Relaxed structures from a DFT study of C2 adsorbed on Mo(110) precovered with 10.7 O per nm²

They can include metastable forms and reference structures, such as a clean host or a free molecule. Learned potentials proposed many of the starting structures, and made any amorphous part.

A slab (C2Mo64O12), relaxed in rev-vdW-DF2 with the first 32 atoms held:
78
Lattice="10.9074 0 0 -3.6358 10.2836 0 0 0 22.5" pbc="T T F"
Mo 0 0 6
Mo 2.727 0 6
Mo 5.454 0 6
Mo 8.181 0 6
Mo -0.909 2.571 6
Mo 1.818 2.571 6
Mo 4.545 2.571 6
Mo 7.272 2.571 6
Mo -1.818 5.142 6
Mo 0.909 5.142 6
Mo 3.636 5.142 6
Mo 6.363 5.142 6
Mo -2.727 7.713 6
Mo 0 7.713 6
Mo 2.727 7.713 6
Mo 5.454 7.713 6
Mo 0.909 1.285 8.226
Mo 3.636 1.285 8.226
Mo 6.363 1.285 8.226
Mo 9.089 1.285 8.226
Mo 0 3.856 8.226
Mo 2.727 3.856 8.226
Mo 5.454 3.856 8.226
Mo 8.181 3.856 8.226
Mo -0.909 6.427 8.226
Mo 1.818 6.427 8.226
Mo 4.545 6.427 8.226
Mo 7.272 6.427 8.226
Mo -1.818 8.998 8.226
Mo 0.909 8.998 8.226
Mo 3.636 8.998 8.226
Mo 6.363 8.998 8.226
Mo 0.002 0.005 10.435
Mo -1.751 5.13 10.435
Mo -2.645 7.72 10.441
Mo 0.079 7.706 10.447
Mo 2.789 7.723 10.448
Mo 5.507 7.715 10.417
Mo 1.82 10.275 10.447
Mo 1.796 2.607 10.453
Mo 4.505 2.58 10.532
Mo 7.25 2.563 10.479
Mo 9.96 2.58 10.524
Mo 0.952 5.13 10.489
Mo 3.69 5.123 10.494
Mo 6.417 5.123 10.471
Mo -0.903 10.267 10.456
Mo 4.562 10.28 10.501
Mo 0.886 1.204 12.596
Mo 3.579 1.242 12.634
Mo 7.62 6.364 12.567
Mo 2.148 6.482 12.639
Mo 4.882 6.465 12.616
Mo 6.282 1.158 12.684
Mo -0.614 6.468 12.66
Mo 3.737 8.936 12.729
Mo 6.482 8.864 12.655
Mo -1.745 8.951 12.691
Mo 0.98 8.994 12.719
Mo 9.002 1.159 12.789
Mo 7.697 3.713 12.79
Mo -0.548 3.803 12.886
Mo 2.195 3.874 12.923
Mo 4.926 3.866 13.015
O 8.977 5.1 13.656
O 0.81 5.272 13.719
O 3.534 5.253 13.738
O 6.271 5.274 13.684
O 4.817 0.349 13.901
O 7.588 0.309 13.929
O 0.832 2.762 13.871
O 3.52 2.757 13.938
O 6.352 2.764 13.911
O 5.126 8.026 13.906
O -0.419 8.057 13.903
O 2.336 8.056 13.91
C 10.384 0.305 14.039
C -3.04 9.86 14.033

A slab (C2Mo64O12), relaxed in rev-vdW-DF2 with the first 32 atoms held:
78
Lattice="10.9074 0 0 -3.6358 10.2836 0 0 0 22.5" pbc="T T F"
Mo 0 0 6
Mo 2.727 0 6
Mo 5.454 0 6
Mo 8.181 0 6
Mo -0.909 2.571 6
Mo 1.818 2.571 6
Mo 4.545 2.571 6
Mo 7.272 2.571 6
Mo -1.818 5.142 6
Mo 0.909 5.142 6
Mo 3.636 5.142 6
Mo 6.363 5.142 6
Mo -2.727 7.713 6
Mo 0 7.713 6
Mo 2.727 7.713 6
Mo 5.454 7.713 6
Mo 0.909 1.285 8.226
Mo 3.636 1.285 8.226
Mo 6.363 1.285 8.226
Mo 9.089 1.285 8.226
Mo 0 3.856 8.226
Mo 2.727 3.856 8.226
Mo 5.454 3.856 8.226
Mo 8.181 3.856 8.226
Mo -0.909 6.427 8.226
Mo 1.818 6.427 8.226
Mo 4.545 6.427 8.226
Mo 7.272 6.427 8.226
Mo -1.818 8.998 8.226
Mo 0.909 8.998 8.226
Mo 3.636 8.998 8.226
Mo 6.363 8.998 8.226
Mo 10 2.552 10.432
Mo 9.065 5.131 10.438
Mo 2.746 7.721 10.432
Mo 8.224 0.013 10.451
Mo 1.826 2.537 10.463
Mo 4.578 2.541 10.451
Mo 7.264 2.569 10.462
Mo 0.91 5.143 10.463
Mo 6.357 5.141 10.455
Mo 3.612 5.161 10.496
Mo -2.682 7.69 10.487
Mo 0.06 7.673 10.464
Mo 5.472 7.698 10.489
Mo -0.852 10.242 10.522
Mo -3.578 10.265 10.5
Mo 1.869 10.265 10.481
Mo 2.784 3.715 12.55
Mo -0.113 3.727 12.6
Mo 6.489 1.278 12.729
Mo 9.216 1.266 12.722
Mo 5.433 3.836 12.703
Mo 8.15 3.796 12.692
Mo -0.997 6.25 12.684
Mo 7.212 6.437 12.716
Mo 4.396 6.487 12.695
Mo 1.223 8.909 12.684
Mo 3.928 9.109 12.687
Mo 6.579 9.06 12.656
Mo 3.768 1.148 12.763
Mo -1.545 8.856 12.761
Mo 1.086 1.291 12.861
Mo 1.613 6.108 12.884
O 2.949 7.548 13.661
O 4.059 2.865 13.846
O 5.696 5.577 13.82
O 0.029 7.643 13.768
O 5.141 0.233 13.906
O 7.829 0.345 13.941
O 10.518 0.322 13.93
O 6.749 2.915 13.91
O 9.472 2.915 13.905
O 8.552 5.458 13.886
O 7.789 8.057 13.862
O 2.392 0.186 13.951
C 1.309 3.036 14.058
C 1.416 4.381 14.093

A slab (C2Mo64O12), relaxed in rev-vdW-DF2 with the first 32 atoms held:
78
Lattice="10.9074 0 0 -3.6358 10.2836 0 0 0 22.5" pbc="T T F"
Mo 0 0 6
Mo 2.727 0 6
Mo 5.454 0 6
Mo 8.181 0 6
Mo -0.909 2.571 6
Mo 1.818 2.571 6
Mo 4.545 2.571 6
Mo 7.272 2.571 6
Mo -1.818 5.142 6
Mo 0.909 5.142 6
Mo 3.636 5.142 6
Mo 6.363 5.142 6
Mo -2.727 7.713 6
Mo 0 7.713 6
Mo 2.727 7.713 6
Mo 5.454 7.713 6
Mo 0.909 1.285 8.226
Mo 3.636 1.285 8.226
Mo 6.363 1.285 8.226
Mo 9.089 1.285 8.226
Mo 0 3.856 8.226
Mo 2.727 3.856 8.226
Mo 5.454 3.856 8.226
Mo 8.181 3.856 8.226
Mo -0.909 6.427 8.226
Mo 1.818 6.427 8.226
Mo 4.545 6.427 8.226
Mo 7.272 6.427 8.226
Mo -1.818 8.998 8.226
Mo 0.909 8.998 8.226
Mo 3.636 8.998 8.226
Mo 6.363 8.998 8.226
Mo 0.004 0.013 10.448
Mo 1.78 2.6 10.436
Mo 0.965 5.143 10.443
Mo -2.644 7.725 10.435
Mo 0.079 7.7 10.438
Mo 5.506 7.724 10.422
Mo -0.9 10.271 10.444
Mo 8.188 0.001 10.494
Mo 4.503 2.574 10.53
Mo 7.249 2.572 10.542
Mo 9.953 2.585 10.495
Mo -1.754 5.113 10.465
Mo 3.686 5.111 10.5
Mo 6.416 5.132 10.473
Mo 2.791 7.717 10.456
Mo 1.826 10.266 10.45
Mo 0.858 1.218 12.556
Mo 3.559 1.219 12.616
Mo -0.598 6.447 12.642
Mo 7.596 6.399 12.558
Mo 2.146 6.458 12.64
Mo 4.869 6.458 12.621
Mo 6.267 1.169 12.715
Mo -1.714 8.932 12.661
Mo 3.731 8.946 12.737
Mo 6.476 8.872 12.676
Mo 0.995 8.986 12.713
Mo 9.045 1.127 12.833
Mo -0.542 3.766 12.842
Mo 2.167 3.827 12.827
Mo 7.632 3.798 12.943
Mo 4.899 3.849 13.008
O 0.79 5.072 13.669
O 6.275 5.242 13.695
O 3.532 5.257 13.736
O 8.934 5.278 13.681
O 4.796 0.34 13.901
O 3.444 2.747 13.899
O -0.409 8.036 13.882
O 2.33 8.024 13.907
O 5.121 8.02 13.91
O 7.562 0.282 13.953
C 10.471 0.306 14.05
O 6.271 2.76 13.983
O 9.039 2.783 13.961
C -2.958 9.853 13.994

A slab (C2Mo64O12), relaxed in rev-vdW-DF2 with the first 32 atoms held:
78
Lattice="10.9074 0 0 -3.6358 10.2836 0 0 0 22.5" pbc="T T F"
Mo 0 0 6
Mo 2.727 0 6
Mo 5.454 0 6
Mo 8.181 0 6
Mo -0.909 2.571 6
Mo 1.818 2.571 6
Mo 4.545 2.571 6
Mo 7.272 2.571 6
Mo -1.818 5.142 6
Mo 0.909 5.142 6
Mo 3.636 5.142 6
Mo 6.363 5.142 6
Mo -2.727 7.713 6
Mo 0 7.713 6
Mo 2.727 7.713 6
Mo 5.454 7.713 6
Mo 0.909 1.285 8.226
Mo 3.636 1.285 8.226
Mo 6.363 1.285 8.226
Mo 9.089 1.285 8.226
Mo 0 3.856 8.226
Mo 2.727 3.856 8.226
Mo 5.454 3.856 8.226
Mo 8.181 3.856 8.226
Mo -0.909 6.427 8.226
Mo 1.818 6.427 8.226
Mo 4.545 6.427 8.226
Mo 7.272 6.427 8.226
Mo -1.818 8.998 8.226
Mo 0.909 8.998 8.226
Mo 3.636 8.998 8.226
Mo 6.363 8.998 8.226
Mo 0.069 0.022 10.415
Mo 1.826 2.592 10.437
Mo 0.068 7.663 10.443
Mo 2.788 7.716 10.449
Mo 5.48 7.693 10.429
Mo 8.252 0.009 10.483
Mo 9.997 2.548 10.487
Mo 4.545 2.555 10.463
Mo 7.279 2.557 10.475
Mo 9.053 5.132 10.477
Mo 0.865 5.155 10.489
Mo 3.59 5.163 10.503
Mo 6.327 5.157 10.517
Mo -2.685 7.707 10.478
Mo -0.832 10.257 10.464
Mo 1.887 10.262 10.453
Mo 1.091 1.248 12.643
Mo 3.806 1.244 12.643
Mo -1.545 8.932 12.649
Mo 3.985 9.033 12.648
Mo 6.655 9.03 12.559
Mo 6.5 1.246 12.728
Mo -0.066 3.716 12.717
Mo 8.116 3.725 12.708
Mo 2.647 3.758 12.656
Mo 5.383 3.773 12.704
Mo 1.201 9.017 12.654
Mo -1.252 6.252 12.754
Mo 6.854 6.417 12.837
Mo 9.256 1.216 12.892
Mo 1.402 6.292 12.852
Mo 4.114 6.366 12.865
O 2.699 7.62 13.653
O -0.16 7.803 13.662
O 5.485 7.805 13.688
O 5.058 0.32 13.886
O 1.316 2.835 13.884
O 3.944 2.854 13.86
O 6.696 2.88 13.925
O 5.421 5.354 13.923
O 8.218 5.454 13.891
O 7.787 0.303 13.959
O 9.438 2.896 13.98
O 0.118 5.291 13.959
C -2.79 9.817 14.021
C 10.648 0.274 14.094

A slab (C2Mo64O12), relaxed in rev-vdW-DF2 with the first 32 atoms held:
78
Lattice="10.9074 0 0 -3.6358 10.2836 0 0 0 22.5" pbc="T T F"
Mo 0 0 6
Mo 2.727 0 6
Mo 5.454 0 6
Mo 8.181 0 6
Mo -0.909 2.571 6
Mo 1.818 2.571 6
Mo 4.545 2.571 6
Mo 7.272 2.571 6
Mo -1.818 5.142 6
Mo 0.909 5.142 6
Mo 3.636 5.142 6
Mo 6.363 5.142 6
Mo -2.727 7.713 6
Mo 0 7.713 6
Mo 2.727 7.713 6
Mo 5.454 7.713 6
Mo 0.909 1.285 8.226
Mo 3.636 1.285 8.226
Mo 6.363 1.285 8.226
Mo 9.089 1.285 8.226
Mo 0 3.856 8.226
Mo 2.727 3.856 8.226
Mo 5.454 3.856 8.226
Mo 8.181 3.856 8.226
Mo -0.909 6.427 8.226
Mo 1.818 6.427 8.226
Mo 4.545 6.427 8.226
Mo 7.272 6.427 8.226
Mo -1.818 8.998 8.226
Mo 0.909 8.998 8.226
Mo 3.636 8.998 8.226
Mo 6.363 8.998 8.226
Mo -0.002 0.005 10.441
Mo 1.776 2.603 10.418
Mo 3.688 5.141 10.438
Mo -2.645 7.725 10.429
Mo 0.09 7.704 10.445
Mo 2.787 7.715 10.45
Mo 5.5 7.717 10.415
Mo 1.829 10.275 10.439
Mo 4.492 2.581 10.502
Mo 7.258 2.572 10.542
Mo -1.745 5.111 10.481
Mo 0.96 5.12 10.48
Mo 6.412 5.127 10.472
Mo -0.899 10.273 10.468
Mo 4.553 10.278 10.492
Mo 9.963 2.581 10.572
Mo 0.912 1.181 12.622
Mo 3.566 1.243 12.56
Mo 2.166 6.444 12.643
Mo 7.614 6.401 12.567
Mo -0.598 6.462 12.647
Mo 4.881 6.452 12.611
Mo 6.262 1.161 12.689
Mo -1.735 8.926 12.679
Mo 3.735 8.943 12.731
Mo 6.465 8.875 12.652
Mo 0.999 8.967 12.707
Mo 2.253 3.792 12.788
Mo 9.028 1.121 12.863
Mo 4.935 3.822 12.86
Mo 7.66 3.785 12.936
Mo -0.542 3.827 13.009
O 3.56 5.082 13.68
O 8.961 5.247 13.703
O 0.798 5.255 13.705
O 6.312 5.267 13.684
O 4.741 0.374 13.867
O 0.958 2.747 13.868
O 6.236 2.762 13.924
O 2.333 8.017 13.901
O 5.118 8 13.902
O -0.401 8.06 13.898
O 7.54 0.276 13.958
O 9.006 2.768 14.035
C -3.008 9.8 14.041
C 10.424 0.247 14.079

A slab (Mo64O12), relaxed in rev-vdW-DF2 with the first 32 atoms held:
76
Lattice="10.9074 0 0 -3.6358 10.2836 0 0 0 22.5" pbc="T T F"
Mo 0 0 6
Mo 2.727 0 6
Mo 5.454 0 6
Mo 8.181 0 6
Mo -0.909 2.571 6
Mo 1.818 2.571 6
Mo 4.545 2.571 6
Mo 7.272 2.571 6
Mo -1.818 5.142 6
Mo 0.909 5.142 6
Mo 3.636 5.142 6
Mo 6.363 5.142 6
Mo -2.727 7.713 6
Mo 0 7.713 6
Mo 2.727 7.713 6
Mo 5.454 7.713 6
Mo 0.909 1.285 8.226
Mo 3.636 1.285 8.226
Mo 6.363 1.285 8.226
Mo 9.089 1.285 8.226
Mo 0 3.856 8.226
Mo 2.727 3.856 8.226
Mo 5.454 3.856 8.226
Mo 8.181 3.856 8.226
Mo -0.909 6.427 8.226
Mo 1.818 6.427 8.226
Mo 4.545 6.427 8.226
Mo 7.272 6.427 8.226
Mo -1.818 8.998 8.226
Mo 0.909 8.998 8.226
Mo 3.636 8.998 8.226
Mo 6.363 8.998 8.226
Mo 0.056 0.033 10.388
Mo 0.876 5.13 10.45
Mo 8.227 0.004 10.458
Mo 4.561 2.542 10.471
Mo -0.908 2.569 10.461
Mo 1.829 2.561 10.472
Mo 7.288 2.555 10.486
Mo 3.633 5.138 10.488
Mo 9.064 5.145 10.49
Mo 6.352 5.163 10.527
Mo -2.696 7.714 10.468
Mo 0.047 7.668 10.466
Mo 2.771 7.679 10.461
Mo 5.485 7.707 10.463
Mo -0.835 10.249 10.454
Mo 1.886 10.23 10.486
Mo 1.072 1.24 12.638
Mo -1.698 9.014 12.577
Mo 3.972 9.027 12.645
Mo 6.648 9.113 12.578
Mo 3.796 1.201 12.662
Mo 6.506 1.21 12.745
Mo 9.258 1.265 12.717
Mo 2.709 3.742 12.668
Mo -0.009 3.759 12.711
Mo 5.433 3.753 12.7
Mo 8.184 3.772 12.717
Mo 1.658 6.162 12.684
Mo 1.083 8.891 12.726
Mo -1.066 6.365 12.751
Mo 7.022 6.503 12.845
Mo 4.247 6.374 12.867
O 2.769 7.61 13.66
O 5.592 7.834 13.703
O -0.494 8.084 13.826
O 5.057 0.254 13.877
O 7.895 0.31 13.914
O 1.35 2.786 13.872
O 3.995 2.829 13.872
O 6.767 2.867 13.901
O 9.525 2.852 13.934
O 0.294 5.409 13.93
O 5.577 5.367 13.888
O 8.366 5.499 13.868
